Relaxed structures: Fm-3m Co(110) on Pbam Pb3O4(100)

4 cells of Co(110) on 1 of Pb3O4(100), with [001] along [001]; the film is strained by −0.2% and −1.8% in the plane and +1.1% along its normal. The learned potential PET-MAD placed the film on the substrate, for up to three pairs of terminations. DFT then relaxed up to 6 Å on each side of the interface, with the rest of the substrate held and the rest of the film rigid, and the same atoms of each slab alone.

The interface (Co40O28Pb21), relaxed in r2SCAN+rVV10:
89
Lattice="3.439 0 0 0 9.8833 0 0 0 50.4" pbc="T T F"
O 1.724 1.006 7.531
O 0.002 8.006 7.562
Pb 0.003 0.054 8.448
Pb 1.721 6.942 8.543
Pb 1.721 3.101 8.581
O 0.003 1.98 9.582
O 1.72 8.987 9.625
O 1.72 4.048 10.824
O 3.436 6.847 10.912
Pb 1.723 1.833 11.908
Pb 0 4.949 11.939
Pb 1.717 8.053 11.942
O 0 3.029 12.941
O 1.72 5.833 13.038
O 1.72 0.891 14.227
O 0 7.971 14.324
Pb 0 0 15.335
Pb 1.72 3.094 15.282
Pb 1.72 6.789 15.387
O 0 1.912 16.345
O 1.72 8.992 16.442
O 1.72 4.051 17.631
O 0 6.854 17.728
Pb 1.72 1.848 18.686
Pb 0 4.942 18.739
Pb 1.72 8.036 18.791
O 0 3.029 19.749
O 1.72 5.833 19.846
O 1.72 0.891 21.035
O 0 7.971 21.132
Pb 0 0 22.143
Pb 1.72 3.094 22.09
Pb 1.72 6.789 22.195
O 0 1.912 23.153
O 1.72 8.992 23.25
O 1.72 4.051 24.439
O 0 6.854 24.536
Pb 1.75 1.873 25.54
Pb 0.001 4.95 25.508
Pb 1.741 8.049 25.585
O 0.027 3.06 26.577
O 1.711 5.826 26.634
O 3.25 7.96 27.933
O 1.865 1.137 28.063
Pb 1.89 3.289 28.794
Pb 1.53 6.697 28.855
Pb 0.104 0.048 29.089
O 0.136 2.718 30.275
O 2.606 7.691 30.881
Co 0.117 1.523 31.788
Co 0.127 3.997 31.751
Co 0.086 6.344 31.795
Co 0.073 9.055 31.802
Co 1.837 5.172 32.927
Co 1.819 7.705 32.861
Co 1.833 0.331 32.962
Co 1.846 2.753 33.013
Co 0.118 1.52 34.22
Co 0.12 4.001 34.203
Co 0.123 6.468 34.186
Co 0.121 8.924 34.193
Co 1.841 2.759 35.45
Co 1.841 5.233 35.441
Co 1.837 7.696 35.421
Co 1.84 0.279 35.451
Co 0.121 1.516 36.702
Co 0.121 3.998 36.697
Co 0.119 6.462 36.693
Co 0.12 8.932 36.696
Co 1.841 0.285 37.943
Co 1.841 2.756 37.943
Co 1.841 5.227 37.943
Co 1.841 7.697 37.943
Co 0.121 1.52 39.195
Co 0.121 3.991 39.195
Co 0.121 6.462 39.195
Co 0.121 8.933 39.195
Co 1.841 0.285 40.447
Co 1.841 2.756 40.447
Co 1.841 5.227 40.447
Co 1.841 7.697 40.447
Co 0.121 1.52 41.7
Co 0.121 3.991 41.7
Co 0.121 6.462 41.7
Co 0.121 8.933 41.7
Co 1.841 0.285 42.952
Co 1.841 2.756 42.952
Co 1.841 5.227 42.952
Co 1.841 7.697 42.952

The strained slab of Fm-3m Co(110) alone (Co40), relaxed in r2SCAN+rVV10:
40
Lattice="3.439 0 0 0 9.8833 0 0 0 25.6" pbc="T T F"
Co 0.174 1.534 7.301
Co 0.174 4.005 7.301
Co 0.174 6.475 7.301
Co 0.174 8.946 7.301
Co 1.894 0.298 8.39
Co 1.894 2.769 8.39
Co 1.894 5.239 8.39
Co 1.894 7.71 8.39
Co 0.174 1.533 9.667
Co 0.174 4.004 9.667
Co 0.174 6.475 9.667
Co 0.174 8.946 9.667
Co 1.894 0.298 10.91
Co 1.894 2.769 10.91
Co 1.894 5.239 10.91
Co 1.894 7.71 10.91
Co 0.174 1.533 12.173
Co 0.174 4.004 12.173
Co 0.174 6.475 12.173
Co 0.174 8.946 12.173
Co 1.894 0.298 13.426
Co 1.894 2.769 13.426
Co 1.894 5.24 13.426
Co 1.894 7.71 13.426
Co 0.174 1.534 14.678
Co 0.174 4.004 14.678
Co 0.174 6.475 14.678
Co 0.174 8.946 14.678
Co 1.894 0.298 15.93
Co 1.894 2.769 15.93
Co 1.894 5.24 15.93
Co 1.894 7.71 15.93
Co 0.174 1.534 17.182
Co 0.174 4.004 17.182
Co 0.174 6.475 17.182
Co 0.174 8.946 17.182
Co 1.894 0.298 18.434
Co 1.894 2.769 18.434
Co 1.894 5.24 18.434
Co 1.894 7.71 18.434
